Relaxed structures from a DFT study of N at the asymmetric 52.2° grain boundary (3 -4 0)/(2 -11 10) (Σ75) in bcc Mo

They can include metastable forms and reference structures, such as a clean host or a free molecule. Learned potentials proposed many of the starting structures, and made any amorphous part.

A form of the boundary (294 Mo and 8 N atoms), relaxed in r2SCAN:
302
Lattice="9.4523 0 -0.0035 -3.1508 15.7539 -0.0073 2.9888 -1.0496 31.5088" pbc="T T T"
Mo -1.575 7.877 0
Mo 1.575 7.873 0.005
Mo 4.715 7.864 -0.004
Mo 0.033 5.671 0.312
Mo 3.181 5.672 0.293
Mo 6.333 5.668 0.295
Mo 1.618 3.455 0.605
Mo 4.769 3.462 0.605
Mo 7.92 3.457 0.606
Mo 0.015 1.247 0.933
Mo 3.169 1.249 0.926
Mo 6.314 1.254 0.928
Mo -1.599 14.809 1.278
Mo 1.549 14.81 1.286
Mo 4.697 14.814 1.279
Mo -0.048 12.625 1.602
Mo 3.1 12.621 1.611
Mo 6.255 12.624 1.589
Mo -1.622 10.405 1.898
Mo 1.532 10.406 1.907
Mo 4.679 10.421 1.899
Mo 0.007 8.182 2.203
Mo 3.147 8.174 2.212
Mo 6.292 8.182 2.2
Mo 1.613 5.967 2.521
Mo 4.766 5.99 2.518
Mo 7.928 5.973 2.511
Mo 0.069 3.793 2.799
Mo 3.215 3.81 2.786
Mo 6.376 3.809 2.793
Mo 1.622 1.561 3.088
Mo 4.774 1.559 3.089
Mo 7.918 1.556 3.112
Mo 6.249 15.112 3.507
Mo -0.042 15.106 3.552
Mo 3.082 15.119 3.559
Mo -1.664 12.945 3.81
Mo 1.465 12.968 3.838
Mo 4.632 12.986 3.825
Mo -0.091 10.738 4.07
Mo 3.058 10.697 4.082
Mo 6.208 10.759 4.064
Mo 7.863 8.468 4.341
Mo 1.591 8.448 4.399
Mo 4.698 8.506 4.378
Mo 0.102 6.24 4.786
Mo 3.234 6.279 4.8
Mo 6.413 6.257 4.777
Mo 1.725 4.08 5.031
Mo 4.879 4.093 4.974
Mo 8.042 4.109 5.025
Mo 0.147 1.883 5.171
Mo 3.291 1.896 5.156
Mo 6.418 1.911 5.178
Mo -1.74 15.397 5.77
Mo 2.901 13.117 6.037
Mo 4.418 15.37 6.022
Mo 6.101 13.318 6.114
Mo 1.389 10.98 6.221
Mo 7.673 11.046 6.239
Mo 4.566 11.129 6.196
Mo -0.238 13.213 6.176
Mo -0.096 8.765 6.356
Mo 6.222 8.773 6.412
Mo 1.246 15.468 6.412
Mo 3.19 8.791 6.714
Mo 4.819 6.546 6.861
Mo 8.25 1.91 7.241
Mo 3.472 4.251 7.248
Mo 2.033 1.858 7.273
Mo 5.111 2.105 7.298
Mo 0.293 4.148 7.303
Mo 6.64 4.326 7.285
Mo 1.714 6.35 7.26
Mo 8.107 6.559 7.347
N 2.989 14.688 7.415
N 4.789 8.249 8
Mo 1.142 8.823 8.436
N 5.188 5.229 8.465
Mo 7.845 9.396 8.474
Mo 5.167 10.217 8.471
Mo 2.658 11.089 8.509
Mo -0.024 11.666 8.539
Mo 6.847 12.398 8.536
Mo 4.268 13.282 8.526
Mo 1.457 13.872 8.686
Mo -1.088 14.677 8.652
Mo 5.827 15.427 8.823
N 7.087 7.457 8.919
Mo 6.25 0.342 8.972
Mo 3.548 1.027 9.278
Mo 0.802 1.907 9.455
Mo 7.652 2.721 9.503
Mo 5.013 3.401 9.586
Mo 2.329 4.067 9.612
Mo 9.275 4.892 9.754
Mo 3.962 6.236 9.807
Mo 6.731 5.626 9.877
Mo 1.489 6.979 10.166
Mo 5.687 8.387 10.224
Mo 8.465 7.723 10.405
Mo 3.096 9.232 10.493
Mo 0.481 10.023 10.637
Mo 7.306 10.714 10.671
Mo 4.7 11.459 10.737
Mo 2.068 12.215 10.828
Mo -0.582 12.937 10.877
Mo 6.258 13.668 10.915
Mo 3.622 14.394 11.03
Mo 0.98 15.1 11.166
Mo 1.477 0.074 11.309
Mo 8.271 0.808 11.4
Mo 5.652 1.547 11.548
Mo 3.015 2.284 11.657
Mo 9.832 3.03 11.788
Mo 7.199 3.753 11.867
Mo 4.578 4.517 11.932
Mo 1.981 5.228 12.078
Mo 8.821 5.94 12.249
Mo 6.193 6.691 12.3
Mo 3.596 7.445 12.387
Mo 0.999 8.186 12.592
Mo 7.78 8.916 12.648
Mo 5.196 9.646 12.723
Mo 2.592 10.405 12.835
Mo -0.057 11.151 12.939
Mo 6.769 11.885 13.019
Mo 4.159 12.62 13.103
Mo 1.519 13.345 13.213
Mo -1.123 14.079 13.303
Mo 5.69 14.801 13.403
Mo 6.209 -0.22 13.52
Mo 3.574 0.506 13.64
Mo 10.386 1.233 13.742
Mo 7.758 1.969 13.858
Mo 5.128 2.704 13.962
Mo 2.515 3.44 14.063
Mo 9.334 4.17 14.184
Mo 6.7 4.909 14.283
Mo 4.092 5.652 14.379
Mo 1.49 6.388 14.506
Mo 8.306 7.126 14.616
Mo 5.686 7.869 14.716
Mo 3.095 8.612 14.828
Mo 0.459 9.355 14.928
Mo 7.281 10.097 15.032
Mo 4.668 10.828 15.131
Mo 2.051 11.568 15.233
Mo -0.589 12.301 15.337
Mo 6.239 13.034 15.44
Mo 3.608 13.764 15.544
Mo 0.975 14.492 15.645
Mo 7.79 15.221 15.744
Mo 8.303 0.195 15.864
Mo 5.671 0.924 15.965
Mo 3.04 1.653 16.07
Mo 9.868 2.386 16.173
Mo 7.228 3.119 16.276
Mo 4.611 3.859 16.378
Mo 1.997 4.59 16.478
Mo 8.819 5.332 16.582
Mo 6.184 6.075 16.681
Mo 3.593 6.818 16.794
Mo 0.973 7.562 16.894
Mo 7.788 8.299 17.004
Mo 5.187 9.035 17.131
Mo 2.579 9.778 17.226
Mo -0.056 10.518 17.325
Mo 6.764 11.247 17.446
Mo 4.151 11.983 17.547
Mo 1.521 12.718 17.651
Mo -1.108 13.455 17.768
Mo 5.705 14.181 17.87
Mo 3.07 14.908 17.99
Mo 3.589 -0.113 18.106
Mo 10.402 0.608 18.206
Mo 7.76 1.343 18.297
Mo 5.12 2.068 18.406
Mo 2.51 2.802 18.49
Mo 9.335 3.537 18.571
Mo 6.686 4.283 18.674
Mo 4.083 5.042 18.787
Mo 1.499 5.771 18.862
Mo 8.279 6.502 18.917
Mo 5.682 7.242 19.122
Mo 3.085 7.996 19.21
Mo 0.458 8.748 19.26
Mo 7.298 9.46 19.431
Mo 4.7 10.171 19.577
Mo 2.08 10.934 19.642
Mo -0.553 11.658 19.721
Mo 6.263 12.403 19.852
Mo 3.627 13.14 19.961
Mo 1.008 13.879 20.11
Mo 7.801 14.613 20.201
Mo 8.299 -0.413 20.344
Mo 5.656 0.293 20.479
Mo 3.021 1.019 20.594
Mo 9.861 1.751 20.633
Mo 7.21 2.472 20.681
Mo 4.578 3.228 20.773
Mo 1.972 3.973 20.838
Mo 8.798 4.665 20.873
Mo 6.183 5.455 21.016
Mo 0.814 6.965 21.104
Mo 3.591 6.3 21.286
Mo 7.79 7.708 21.343
Mo 2.548 9.061 21.632
Mo 5.317 8.451 21.703
Mo 0.003 9.795 21.756
Mo 6.95 10.621 21.898
Mo 4.266 11.286 21.924
Mo 1.627 11.966 22.006
Mo 8.477 12.78 22.055
Mo 5.73 13.66 22.231
Mo 3.029 14.345 22.537
N 2.192 7.23 22.59
Mo 3.452 -0.74 22.687
Mo 7.822 0.815 22.823
Mo 10.367 0.011 22.857
Mo 5.011 1.405 22.984
Mo 2.432 2.29 22.973
Mo 9.302 3.021 22.97
Mo 6.621 3.598 23
Mo 4.112 4.47 23.038
Mo 1.433 5.291 23.036
N 4.091 9.458 23.045
Mo 8.137 5.865 23.074
N 4.49 6.439 23.51
N 6.289 -0.001 24.094
Mo 1.172 8.128 24.162
Mo 7.565 8.337 24.249
Mo 2.638 10.361 24.225
Mo 8.986 10.539 24.206
Mo 4.167 12.582 24.211
Mo 7.246 12.829 24.237
Mo 5.807 10.436 24.261
Mo 1.029 12.778 24.269
Mo 4.46 8.141 24.648
Mo 6.089 5.897 24.796
Mo 8.033 -0.781 25.098
Mo 3.057 5.914 25.097
Mo 9.374 5.922 25.153
Mo 9.517 1.474 25.334
Mo 1.606 3.641 25.27
Mo 4.713 3.559 25.313
Mo 7.889 3.708 25.289
Mo 3.177 1.37 25.395
Mo 4.861 -0.682 25.487
Mo 6.377 1.571 25.473
Mo 11.019 -0.71 25.74
Mo 2.861 12.776 26.332
Mo 9.132 12.804 26.338
Mo 5.988 12.791 26.353
Mo 1.237 10.578 26.485
Mo 4.4 10.595 26.536
Mo 7.554 10.607 26.478
Mo 2.866 8.431 26.732
Mo 6.044 8.408 26.709
Mo 9.177 8.447 26.723
Mo 4.581 6.182 27.132
Mo 7.688 6.239 27.111
Mo 1.415 6.219 27.168
Mo 3.071 3.928 27.445
Mo 9.37 3.949 27.439
Mo 6.221 3.991 27.427
Mo 4.647 1.701 27.685
Mo 7.814 1.719 27.671
Mo 10.942 1.742 27.7
Mo 3.03 -0.424 28.002
Mo 6.196 -0.432 27.95
Mo 9.32 -0.419 27.957
Mo 1.361 13.132 28.398
Mo 4.505 13.128 28.42
Mo 7.657 13.126 28.422
Mo 2.902 10.878 28.717
Mo 6.064 10.878 28.723
Mo 9.21 10.895 28.71
Mo 1.35 8.714 28.999
Mo 4.513 8.698 28.991
Mo 7.666 8.721 28.989
Mo 2.986 6.505 29.31
Mo 6.132 6.513 29.297
Mo 9.271 6.505 29.306
Mo 4.6 4.267 29.61
Mo 7.747 4.281 29.603
Mo 10.901 4.282 29.612
Mo 3.024 2.064 29.92
Mo 6.178 2.066 29.899
Mo 9.327 2.063 29.907
Mo 4.582 -0.126 30.23
Mo 7.729 -0.123 30.223
Mo 10.877 -0.122 30.232
Mo 2.965 13.433 30.581
Mo 6.11 13.438 30.584
Mo 9.264 13.44 30.576
Mo 1.359 11.23 30.903
Mo 4.51 11.225 30.904
Mo 7.66 11.233 30.904
Mo 2.946 9.02 31.215
Mo 6.097 9.016 31.217
Mo 9.245 9.016 31.197

A form of the boundary (294 Mo and 8 N atoms), relaxed in r2SCAN:
302
Lattice="9.4523 0 -0.0031 -3.1508 15.7539 -0.0038 2.9178 -0.9084 31.4872" pbc="T T T"
Mo -1.575 7.877 0
Mo 1.576 7.875 0.002
Mo 4.715 7.87 -0.001
Mo 0.028 5.675 0.314
Mo 3.177 5.677 0.298
Mo 6.329 5.674 0.301
Mo 1.612 3.467 0.616
Mo 4.763 3.469 0.61
Mo 7.916 3.467 0.611
Mo 0.016 1.253 0.93
Mo 3.167 1.252 0.934
Mo 6.318 1.253 0.932
Mo -1.592 14.805 1.27
Mo 1.556 14.808 1.275
Mo 4.707 14.806 1.271
Mo -0.04 12.617 1.59
Mo 3.107 12.612 1.599
Mo 6.263 12.611 1.59
Mo -1.617 10.401 1.898
Mo 1.537 10.393 1.908
Mo 4.688 10.409 1.899
Mo 0.002 8.185 2.207
Mo 3.149 8.177 2.224
Mo 6.292 8.181 2.207
Mo 1.61 5.985 2.529
Mo 4.763 5.992 2.523
Mo 7.923 5.989 2.512
Mo 0.059 3.799 2.806
Mo 3.206 3.808 2.806
Mo 6.365 3.808 2.802
Mo 1.608 1.565 3.1
Mo 4.767 1.561 3.107
Mo 7.913 1.56 3.105
Mo -0.038 15.097 3.517
Mo 3.106 15.108 3.509
Mo 6.261 15.108 3.497
Mo -1.656 12.945 3.812
Mo 1.49 12.945 3.807
Mo 4.646 12.958 3.801
Mo -0.085 10.75 4.068
Mo 3.064 10.717 4.087
Mo 6.211 10.736 4.081
Mo 1.613 8.459 4.418
Mo 4.706 8.519 4.412
Mo 7.838 8.482 4.368
Mo 0.094 6.25 4.792
Mo 3.232 6.287 4.805
Mo 6.391 6.267 4.788
Mo 1.706 4.109 5.034
Mo 4.864 4.099 4.988
Mo 8.027 4.12 5.025
Mo 0.118 1.885 5.191
Mo 3.253 1.89 5.187
Mo 6.422 1.896 5.184
Mo -1.73 15.409 5.773
Mo 1.476 15.396 5.821
Mo 4.594 15.37 5.83
Mo 2.935 13.232 6.066
Mo 6.116 13.308 6.113
Mo 1.371 11.029 6.213
Mo 4.524 11.092 6.199
Mo 7.664 11.074 6.247
Mo -0.22 13.273 6.153
Mo -0.099 8.775 6.336
Mo 6.251 8.754 6.529
Mo 3.149 8.814 6.695
Mo 4.842 6.598 6.847
Mo 3.439 4.271 7.246
Mo 8.175 1.926 7.257
Mo 1.927 1.97 7.288
Mo 5.063 2.078 7.278
Mo 0.256 4.176 7.286
Mo 6.601 4.324 7.271
Mo 1.728 6.414 7.268
Mo 8.1 6.574 7.323
N 4.748 0.186 7.858
N 5.155 5.282 8.431
Mo 1.086 9.015 8.431
Mo 7.861 9.561 8.466
Mo 5.225 10.362 8.483
Mo 2.65 11.22 8.459
Mo -0.01 11.807 8.541
Mo 4.225 13.339 8.509
Mo 6.837 12.493 8.558
Mo 1.493 14.056 8.608
N 6.907 7.579 8.665
N 2.736 7.733 8.666
Mo -1.204 14.74 8.667
Mo 5.714 15.478 8.782
Mo 6.322 0.463 9.152
Mo 3.467 1.092 9.276
Mo 0.745 1.963 9.478
Mo 7.628 2.822 9.508
Mo 4.97 3.486 9.558
Mo 2.28 4.11 9.604
Mo 9.212 4.976 9.724
Mo 3.906 6.312 9.72
Mo 6.679 5.73 9.833
Mo 1.356 7.023 10.168
Mo 5.723 8.502 10.241
Mo 8.356 7.822 10.302
Mo 3.16 9.208 10.33
Mo 0.463 10.106 10.636
Mo 7.295 10.812 10.691
Mo 4.666 11.521 10.729
Mo 2.059 12.276 10.809
Mo -0.593 13.023 10.867
Mo 6.224 13.748 10.938
Mo 3.601 14.449 11.048
Mo 0.944 15.158 11.183
Mo 1.433 0.146 11.315
Mo 8.263 0.885 11.456
Mo 5.62 1.615 11.538
Mo 2.985 2.357 11.656
Mo 9.792 3.114 11.789
Mo 7.16 3.842 11.86
Mo 4.552 4.577 11.933
Mo 1.949 5.298 12.059
Mo 8.766 6.029 12.219
Mo 6.141 6.775 12.266
Mo 3.56 7.509 12.348
Mo 0.961 8.255 12.532
Mo 7.755 8.989 12.625
Mo 5.144 9.724 12.698
Mo 2.561 10.459 12.809
Mo -0.079 11.22 12.933
Mo 6.741 11.961 13.015
Mo 4.12 12.682 13.102
Mo 1.49 13.411 13.205
Mo -1.152 14.153 13.303
Mo 5.658 14.874 13.411
Mo 6.175 -0.147 13.519
Mo 3.542 0.584 13.633
Mo 10.361 1.314 13.75
Mo 7.718 2.052 13.859
Mo 5.093 2.79 13.961
Mo 2.478 3.52 14.061
Mo 9.298 4.257 14.176
Mo 6.663 4.994 14.277
Mo 4.056 5.735 14.375
Mo 1.455 6.464 14.484
Mo 8.273 7.202 14.591
Mo 5.649 7.942 14.7
Mo 3.051 8.68 14.808
Mo 0.423 9.419 14.914
Mo 7.247 10.161 15.019
Mo 4.634 10.894 15.116
Mo 2.014 11.631 15.22
Mo -0.617 12.369 15.325
Mo 6.202 13.1 15.426
Mo 3.573 13.829 15.53
Mo 0.941 14.564 15.634
Mo 7.755 15.295 15.737
Mo 8.268 0.272 15.854
Mo 5.636 1.006 15.958
Mo 3.007 1.735 16.062
Mo 9.826 2.466 16.163
Mo 7.195 3.205 16.268
Mo 4.575 3.942 16.372
Mo 1.962 4.675 16.468
Mo 8.785 5.416 16.573
Mo 6.158 6.156 16.68
Mo 3.56 6.894 16.788
Mo 0.936 7.634 16.897
Mo 7.754 8.371 17.004
Mo 5.153 9.101 17.113
Mo 2.545 9.841 17.211
Mo -0.089 10.579 17.312
Mo 6.731 11.315 17.427
Mo 4.116 12.046 17.527
Mo 1.491 12.783 17.629
Mo -1.152 13.521 17.738
Mo 5.667 14.252 17.855
Mo 3.034 14.983 17.969
Mo 3.551 -0.038 18.077
Mo 10.361 0.683 18.185
Mo 7.719 1.425 18.282
Mo 5.089 2.154 18.386
Mo 2.468 2.874 18.473
Mo 9.288 3.616 18.554
Mo 6.648 4.376 18.678
Mo 4.065 5.112 18.79
Mo 1.454 5.847 18.863
Mo 8.248 6.58 18.956
Mo 5.649 7.327 19.14
Mo 3.068 8.06 19.222
Mo 0.443 8.807 19.268
Mo 7.26 9.538 19.429
Mo 4.657 10.258 19.555
Mo 2.049 10.994 19.627
Mo -0.583 11.722 19.698
Mo 6.224 12.478 19.832
Mo 3.589 13.221 19.95
Mo 0.946 13.95 20.032
Mo 7.776 14.689 20.173
Mo 8.264 -0.322 20.304
Mo 5.608 0.387 20.439
Mo 2.985 1.088 20.55
Mo 9.802 1.813 20.621
Mo 7.15 2.56 20.679
Mo 4.543 3.315 20.759
Mo 1.914 4.024 20.797
Mo 8.746 4.73 20.852
Mo 6.049 5.627 21.158
Mo 3.486 6.334 21.246
Mo 0.853 7.014 21.186
Mo 7.853 7.813 21.32
Mo 2.53 9.106 21.655
Mo 5.303 8.523 21.768
Mo -0.003 9.86 21.763
Mo 6.929 10.726 21.884
Mo 4.239 11.349 21.93
Mo 1.58 12.014 21.979
Mo 8.464 12.873 22.01
Mo 5.741 13.744 22.212
Mo 2.887 14.372 22.336
Mo 3.495 -0.643 22.706
Mo 10.413 0.096 22.821
N 6.473 7.103 22.822
N 2.302 7.257 22.823
Mo 7.716 0.78 22.88
Mo 2.372 2.343 22.93
Mo 9.219 3.029 22.947
Mo 4.984 1.497 22.979
Mo 6.559 3.616 23.029
Mo 3.984 4.474 23.005
Mo 1.348 5.274 23.022
Mo 8.123 5.821 23.057
N 4.054 9.554 23.057
N 4.461 14.649 23.63
Mo 1.109 8.262 24.165
Mo 7.481 8.421 24.22
Mo 2.608 10.512 24.217
Mo 5.77 10.565 24.242
Mo 8.953 10.66 24.202
Mo 4.145 12.758 24.209
Mo 1.034 12.91 24.231
Mo 7.282 12.866 24.2
Mo 4.367 8.238 24.641
Mo 6.06 6.022 24.793
Mo 2.957 6.082 24.959
Mo 1.545 3.762 25.241
Mo 9.308 6.061 25.152
Mo 9.429 1.562 25.334
Mo 4.685 3.744 25.289
Mo 7.838 3.807 25.275
Mo 3.092 1.528 25.374
Mo 6.274 1.604 25.421
Mo 7.733 -0.56 25.666
Mo 10.939 -0.574 25.715
Mo 4.615 -0.535 25.658
Mo 2.787 12.939 26.304
Mo 5.956 12.946 26.301
Mo 9.091 12.951 26.297
Mo 1.181 10.716 26.462
Mo 4.345 10.737 26.5
Mo 7.503 10.727 26.454
Mo 5.977 8.548 26.683
Mo 2.818 8.568 26.7
Mo 9.114 8.585 26.696
Mo 4.503 6.317 27.076
Mo 1.371 6.354 27.12
Mo 7.596 6.376 27.07
Mo 2.998 4.1 27.406
Mo 6.145 4.119 27.401
Mo 9.294 4.086 27.42
Mo 4.563 1.878 27.687
Mo 7.719 1.891 27.681
Mo 10.865 1.891 27.676
Mo 2.948 -0.273 27.991
Mo 6.103 -0.272 27.979
Mo 9.247 -0.261 27.971
Mo 1.295 13.275 28.383
Mo 4.442 13.275 28.381
Mo 7.601 13.271 28.388
Mo 2.844 11.028 28.686
Mo 6.003 11.028 28.682
Mo 9.15 11.037 28.682
Mo 1.286 8.846 28.976
Mo 4.446 8.844 28.965
Mo 7.599 8.851 28.959
Mo 2.917 6.655 29.281
Mo 6.06 6.658 29.264
Mo 9.207 6.651 29.28
Mo 4.521 4.426 29.588
Mo 7.672 4.442 29.58
Mo 10.826 4.435 29.589
Mo 2.946 2.225 29.898
Mo 6.102 2.224 29.889
Mo 9.249 2.219 29.898
Mo 4.502 0.03 30.217
Mo 7.653 0.028 30.213
Mo 10.801 0.03 30.218
Mo 2.891 13.582 30.556
Mo 6.042 13.584 30.553
Mo 9.193 13.583 30.558
Mo 1.293 11.369 30.877
Mo 4.446 11.367 30.878
Mo 7.597 11.369 30.872
Mo 2.88 9.162 31.187
Mo 6.032 9.158 31.19
Mo 9.181 9.16 31.174

The guest in the perfect crystal (144 Mo and 1 N atoms), relaxed in r2SCAN:
145
Lattice="14.3525 0 0 -3.2855 13.9714 0 -6.0522 -6.5748 11.231" pbc="T T T"
Mo 0.026 0.038 0.003
N 1.378 1.747 0.003
Mo 2.731 3.456 0.002
Mo 5.525 6.983 0.003
Mo 8.299 10.484 0.003
Mo -0.315 3.088 0.306
Mo 2.411 6.591 0.309
Mo 5.18 10.106 0.304
Mo 7.967 13.604 0.309
Mo 10.906 2.74 0.626
Mo -0.692 6.218 0.625
Mo 2.068 9.725 0.62
Mo 4.838 13.222 0.622
Mo 7.776 2.363 0.938
Mo 10.546 5.854 0.944
Mo -1.042 9.35 0.939
Mo 1.719 12.846 0.935
Mo 4.674 1.984 1.277
Mo 7.428 5.476 1.25
Mo 10.201 8.977 1.25
Mo -1.383 12.458 1.276
Mo 4.312 5.097 1.558
Mo 7.085 8.596 1.554
Mo 9.858 12.096 1.559
Mo -1.563 1.231 1.904
Mo 1.591 1.581 1.919
Mo 1.208 4.729 1.905
Mo 3.969 8.214 1.86
Mo 6.744 11.717 1.861
Mo 9.686 0.86 2.181
Mo -1.901 4.346 2.184
Mo 0.859 7.835 2.18
Mo 3.626 11.337 2.174
Mo 6.574 0.48 2.498
Mo 9.339 3.971 2.496
Mo -2.25 7.462 2.497
Mo 0.516 10.951 2.498
Mo 6.228 3.596 2.816
Mo 8.992 7.085 2.803
Mo -2.597 10.576 2.815
Mo 3.485 0.079 2.859
Mo 5.875 6.712 3.111
Mo 8.642 10.205 3.112
Mo 0.332 -0.301 3.176
Mo 3.133 3.236 3.175
Mo 11.579 -0.647 3.431
Mo 2.76 6.337 3.431
Mo 5.522 9.834 3.388
Mo -0.022 2.856 3.49
Mo 8.467 -1.022 3.732
Mo 2.412 9.452 3.732
Mo 11.232 2.47 3.752
Mo -0.355 5.963 3.751
Mo 5.362 -1.408 4.059
Mo 8.124 2.09 4.057
Mo -3.465 5.584 4.059
Mo -0.697 9.074 4.057
Mo 2.248 -1.789 4.395
Mo 5.021 1.712 4.395
Mo 7.78 5.203 4.363
Mo -3.806 8.697 4.362
Mo -0.872 -2.164 4.685
Mo 4.671 4.834 4.685
Mo 7.433 8.321 4.653
Mo 1.91 1.327 4.807
Mo 10.37 -2.526 4.966
Mo -1.221 0.957 5.02
Mo 1.554 4.458 5.021
Mo 4.312 7.944 4.966
Mo 7.249 -2.903 5.28
Mo 10.026 0.588 5.301
Mo -1.569 4.083 5.319
Mo 1.2 7.567 5.299
Mo 4.142 -3.29 5.618
Mo 6.915 0.211 5.619
Mo 9.679 3.7 5.618
Mo -1.908 7.192 5.618
Mo 6.571 3.325 5.938
Mo -5.012 6.809 5.918
Mo -2.254 10.304 5.936
Mo 3.808 -0.176 5.957
Mo 6.218 6.433 6.216
Mo -5.36 9.935 6.217
Mo 0.687 -0.553 6.271
Mo 3.46 2.947 6.271
Mo 5.861 9.565 6.43
Mo -2.424 -0.916 6.552
Mo 0.339 2.57 6.584
Mo 3.101 6.058 6.552
Mo 8.809 -1.291 6.842
Mo 2.75 9.179 6.842
Mo -2.775 2.195 6.874
Mo -0.008 5.689 6.874
Mo 5.695 -1.672 7.178
Mo 8.468 1.818 7.18
Mo -3.116 5.308 7.177
Mo -0.353 8.802 7.18
Mo 2.59 -2.057 7.505
Mo 5.36 1.44 7.505
Mo 8.126 4.929 7.486
Mo -3.46 8.422 7.485
Mo -6.559 8.036 7.747
Mo -0.522 -2.432 7.806
Mo 2.25 1.058 7.849
Mo 5.012 4.555 7.806
Mo -3.628 -2.778 8.061
Mo -0.87 0.687 8.125
Mo 1.897 4.18 8.126
Mo 4.639 7.656 8.062
Mo 7.572 -3.159 8.378
Mo -3.984 0.316 8.421
Mo -1.22 3.807 8.434
Mo 1.544 7.296 8.421
Mo 4.483 -3.56 8.739
Mo 7.256 -0.06 8.739
Mo -4.331 3.43 8.74
Mo -1.567 6.921 8.741
Mo 1.371 -3.94 9.056
Mo 4.146 -0.445 9.063
Mo 6.913 3.056 9.057
Mo -4.68 6.545 9.052
Mo -4.886 -4.66 9.317
Mo -1.732 -4.31 9.333
Mo 6.564 6.162 9.332
Mo 1.027 -0.825 9.376
Mo 3.803 2.677 9.377
Mo -2.087 -1.204 9.678
Mo 0.686 2.296 9.683
Mo 3.46 5.795 9.679
Mo 6.383 -5.064 9.96
Mo -5.198 -1.566 9.961
Mo -2.429 1.915 9.987
Mo 0.344 5.415 9.987
Mo 3.281 -5.443 10.299
Mo 6.052 -1.954 10.302
Mo -5.539 1.541 10.298
Mo -2.775 5.038 10.293
Mo 0.151 -5.82 10.611
Mo 2.934 -2.33 10.615
Mo 5.703 1.167 10.616
Mo -5.889 4.673 10.612
Mo -2.98 -6.168 10.931
Mo -0.196 -2.712 10.928
Mo 2.591 0.786 10.933
Mo 5.36 4.3 10.928

The guest in the perfect crystal (143 Mo and 1 N atoms), relaxed in r2SCAN:
144
Lattice="14.3525 0 0 -3.2855 13.9714 0 -6.0522 -6.5748 11.231" pbc="T T T"
Mo 2.761 3.485 0.003
Mo 5.523 6.985 0.005
Mo 8.286 10.482 0.004
Mo -0.388 3.111 0.318
Mo 2.409 6.606 0.315
Mo 5.178 10.098 0.318
Mo 7.985 13.599 0.311
Mo 10.887 2.737 0.627
Mo -0.701 6.235 0.626
Mo 2.063 9.724 0.627
Mo 4.854 13.219 0.627
Mo 7.783 2.367 0.94
Mo 10.539 5.859 0.937
Mo -1.051 9.371 0.939
Mo 1.747 12.827 0.951
Mo -1.469 12.544 1.185
Mo 4.68 2.004 1.268
Mo 7.429 5.483 1.254
Mo 10.19 8.969 1.25
Mo 1.485 1.53 1.48
Mo 4.314 5.104 1.564
Mo 7.081 8.599 1.564
Mo 9.84 12.088 1.563
Mo 12.778 1.233 1.877
Mo 1.204 4.705 1.872
Mo 3.968 8.217 1.876
Mo 6.734 11.711 1.878
Mo 9.673 0.854 2.188
Mo -1.911 4.357 2.186
Mo 0.854 7.842 2.185
Mo 3.628 11.329 2.193
Mo 6.57 0.481 2.503
Mo 9.336 3.973 2.499
Mo -2.258 7.469 2.496
Mo 0.5 10.968 2.489
Mo 3.448 0.104 2.801
Mo 6.222 3.602 2.818
Mo 8.98 7.096 2.814
Mo -2.608 10.593 2.8
Mo 0.3 -0.277 3.123
Mo 3.097 3.208 3.112
Mo 5.869 6.713 3.133
Mo 8.641 10.216 3.116
Mo 11.572 -0.651 3.433
Mo -0.009 2.834 3.422
Mo 2.756 6.329 3.432
Mo 5.53 9.83 3.443
Mo 11.242 2.459 3.737
Mo -0.355 5.957 3.744
Mo 2.414 9.45 3.745
Mo 8.465 -1.028 3.753
Mo -0.703 9.081 4.05
Mo 5.351 -1.404 4.06
Mo 8.13 2.092 4.063
Mo -3.468 5.577 4.058
Mo 2.236 -1.776 4.343
Mo 5.009 1.712 4.372
Mo 7.771 5.205 4.379
Mo -3.813 8.7 4.369
Mo -0.876 -2.157 4.687
Mo 1.892 1.337 4.657
Mo 4.66 4.827 4.685
Mo 7.425 8.319 4.692
Mo 10.367 -2.535 5.001
Mo -1.22 0.961 5.001
Mo 1.544 4.444 4.993
Mo 4.313 7.943 5.003
Mo 7.254 -2.91 5.311
Mo 10.025 0.581 5.308
Mo -1.566 4.075 5.303
Mo 1.203 7.568 5.302
Mo 4.14 -3.284 5.615
Mo 6.909 0.209 5.621
Mo 9.673 3.701 5.624
Mo -1.907 7.192 5.613
Mo 3.796 -0.168 5.923
Mo 6.557 3.33 5.94
Mo -5.023 6.819 5.93
Mo -2.256 10.309 5.923
Mo 0.685 -0.55 6.234
Mo 3.446 2.946 6.237
Mo -5.374 9.931 6.237
Mo 6.22 6.439 6.266
Mo 0.336 2.565 6.549
Mo 3.106 6.061 6.546
Mo -2.429 -0.926 6.557
Mo 5.872 9.551 6.579
Mo 8.809 -1.307 6.875
Mo -2.781 2.192 6.862
Mo 0 5.684 6.864
Mo 2.756 9.179 6.861
Mo 5.7 -1.676 7.178
Mo 8.461 1.82 7.183
Mo -3.115 5.304 7.173
Mo -0.346 8.801 7.174
Mo 2.586 -2.048 7.477
Mo 5.35 1.44 7.49
Mo 8.11 4.939 7.502
Mo -3.457 8.426 7.485
Mo -0.527 -2.424 7.796
Mo 2.236 1.07 7.793
Mo 5.004 4.562 7.811
Mo -6.578 8.046 7.814
Mo -3.647 -2.821 8.126
Mo -0.876 0.684 8.114
Mo 1.903 4.187 8.12
Mo 4.627 7.666 8.121
Mo 7.6 -3.193 8.436
Mo -3.989 0.302 8.43
Mo -1.21 3.801 8.422
Mo 1.549 7.293 8.428
Mo 4.502 -3.566 8.741
Mo 7.251 -0.062 8.739
Mo -4.33 3.421 8.743
Mo -1.556 6.918 8.734
Mo 1.393 -3.932 9.044
Mo 4.141 -0.448 9.045
Mo -4.659 6.527 9.03
Mo 6.906 3.072 9.056
Mo -1.718 -4.294 9.344
Mo 1.03 -0.818 9.358
Mo 3.794 2.666 9.358
Mo -7.852 6.231 9.455
Mo -2.086 -1.198 9.675
Mo 0.685 2.297 9.674
Mo 3.44 5.785 9.673
Mo -4.893 -4.781 9.751
Mo 6.387 -5.068 9.987
Mo -5.196 -1.595 9.987
Mo -2.431 1.917 9.986
Mo 0.336 5.412 9.988
Mo 3.294 -5.443 10.297
Mo 6.042 -1.944 10.297
Mo -5.544 1.539 10.299
Mo -2.767 5.032 10.298
Mo 0.231 -5.812 10.604
Mo 2.938 -2.327 10.608
Mo 5.697 1.172 10.611
Mo -5.889 4.666 10.61
Mo -2.704 -6.168 10.898
Mo -0.172 -2.7 10.921
Mo 2.583 0.788 10.92
Mo 5.314 4.279 10.925
N -4.706 -6.409 11.098
